Relaxed surfaces of VWB2 (I41md)

Miller indices refer to the conventional cell with roughly a = 3.1 Å, c = 16.5 Å. A slab's termination, or an adsorbate's site, needn't be the most stable one. Unless it was free, the lattice is the bulk crystal's, which may come from another functional.

A (112) slab (20 B, 10 V and 10 W atoms), relaxed in r2SCAN with the first 16 atoms held:
40
Lattice="4.3259 0 0 0 8.5322 0 0 0 23.8987" pbc="T T F"
V 2.163 2.313 10.086
V 1.081 6.579 10.086
B 0 2.947 10.252
B 3.244 7.213 10.252
B 3.244 3.653 11.555
B 0 7.919 11.555
W 2.163 0.111 11.745
W 1.081 4.377 11.745
V 0 1.764 12.178
V 3.244 6.031 12.178
B 2.163 2.399 12.344
B 1.081 6.665 12.344
B 1.081 3.104 13.647
B 2.163 7.37 13.647
W 3.244 3.829 13.837
W 0 8.095 13.837
B 0.023 0.641 7.402
B 3.222 4.908 7.402
W 2.199 1.235 7.718
W 1.045 5.501 7.718
B 2.181 3.535 7.859
B 1.064 7.801 7.859
V 0.008 2.885 8.029
V 3.236 7.151 8.029
B 1.081 4.209 9.473
B 2.163 8.475 9.473
W 0.013 0.666 9.688
W 3.231 4.932 9.688
V 2.174 1.213 14.226
V 1.071 5.479 14.226
B 4.324 1.863 14.419
B 3.246 6.129 14.419
W 1.083 3.271 15.879
W 2.161 7.537 15.879
B 3.246 2.59 16.061
B 4.325 6.856 16.061
V 0.025 0.677 16.214
V 3.219 4.943 16.214
B 2.174 1.254 16.465
B 1.07 5.52 16.465

A (110) slab (20 B, 10 V and 10 W atoms), relaxed in r2SCAN:
40
Lattice="4.3259 0 0 -2.163 8.2535 0 0 0 24.4733" pbc="T T F"
B -1.106 4.754 7.357
B 1.084 7.695 7.405
W 1.04 5.423 7.52
V -1.056 7.063 7.503
B 0.001 0.613 8.155
B 2.18 3.548 8.175
W 2.168 1.204 8.48
V 0.001 2.97 8.477
B 1.085 4.611 9.553
W -1.093 5.371 9.573
V 1.088 7.054 9.568
B -1.086 7.733 9.564
B 2.167 0.494 10.595
W 0.006 1.239 10.586
V 2.164 2.945 10.597
B 0.004 3.607 10.605
B -1.081 4.627 11.723
W 1.073 5.377 11.71
V -1.071 7.063 11.71
B 1.083 7.728 11.714
B 0 0.501 12.75
W 2.154 1.25 12.763
V 0.011 2.936 12.763
B 2.164 3.601 12.76
B 1.086 4.62 13.878
W -1.076 5.366 13.887
V 1.083 7.072 13.876
B -1.078 7.734 13.868
B 2.167 0.484 14.92
W -0.011 1.245 14.901
V 2.169 2.927 14.905
B -0.005 3.606 14.91
W 1.087 5.331 15.993
V -1.08 7.097 15.996
B -1.081 4.74 16.318
B 1.098 7.675 16.298
W 2.121 1.296 16.954
V 0.025 2.936 16.971
B -0.024 0.627 17.116
B 2.166 3.568 17.068

A (001) slab (8 B, 4 V and 4 W atoms), relaxed in r2SCAN with the first 6 atoms held:
16
Lattice="3.0589 0 0 0 3.0589 0 0 0 30.2346" pbc="T T F"
W 0 0 12.246
V 1.529 1.529 13.955
B 0 0 14.611
B 1.529 0 15.623
W 0 1.529 16.373
V 1.529 0 18.082
B 0 1.529 7.636
W 1.529 0 8.101
V 0 1.529 9.859
B 1.529 0 10.443
B 1.529 1.529 11.5
B 0 1.529 18.739
B 0 0 19.788
W 1.529 1.529 20.501
V 0 0 22.29
B 1.529 1.529 22.728

A (114) slab (24 B, 12 V and 12 W atoms), relaxed in r2SCAN with the first 18 atoms held:
48
Lattice="4.3259 0 0 2.163 9.3185 0 0 0 25.7646" pbc="T T F"
B 3.244 6.354 10.732
B 3.244 2.591 11.202
V 4.326 0.611 11.385
W 1.081 3.255 11.549
B 2.163 1.192 11.689
B 4.326 6.748 12.159
V 3.244 4.769 12.343
W 2.163 7.412 12.507
B 5.407 5.35 12.647
B 1.081 1.587 13.117
V 4.326 8.926 13.301
W 3.244 2.251 13.465
B 4.326 0.188 13.605
B 2.163 5.744 14.075
V 1.081 3.765 14.259
W 4.326 6.408 14.423
B 3.244 4.346 14.563
B 3.244 0.583 15.033
B 3.194 4.732 7.451
V 4.266 2.686 7.683
B 2.161 3.336 7.815
W 5.34 5.264 7.872
B 4.331 8.856 8.361
V 3.241 6.802 8.551
B 5.399 7.465 8.556
W 0.03 0.113 8.76
B 1.094 3.613 9.315
V 2.175 1.625 9.371
W 3.242 4.268 9.69
B 4.336 2.196 9.778
B 2.159 7.78 10.239
V 5.406 5.783 10.381
W 4.334 8.411 10.625
V 2.17 7.926 15.165
W 1.082 1.222 15.398
B 4.32 8.491 15.519
B 4.329 4.745 15.992
V 3.243 2.752 16.111
B 1.099 3.332 16.436
W 2.164 5.405 16.427
V 4.352 6.924 17.035
W 3.257 0.216 17.236
B 3.258 8.841 17.225
B 2.159 7.495 17.385
V 1.022 1.759 17.928
B 2.142 3.617 17.991
W 4.274 4.251 18.114
B 3.212 2.259 18.302
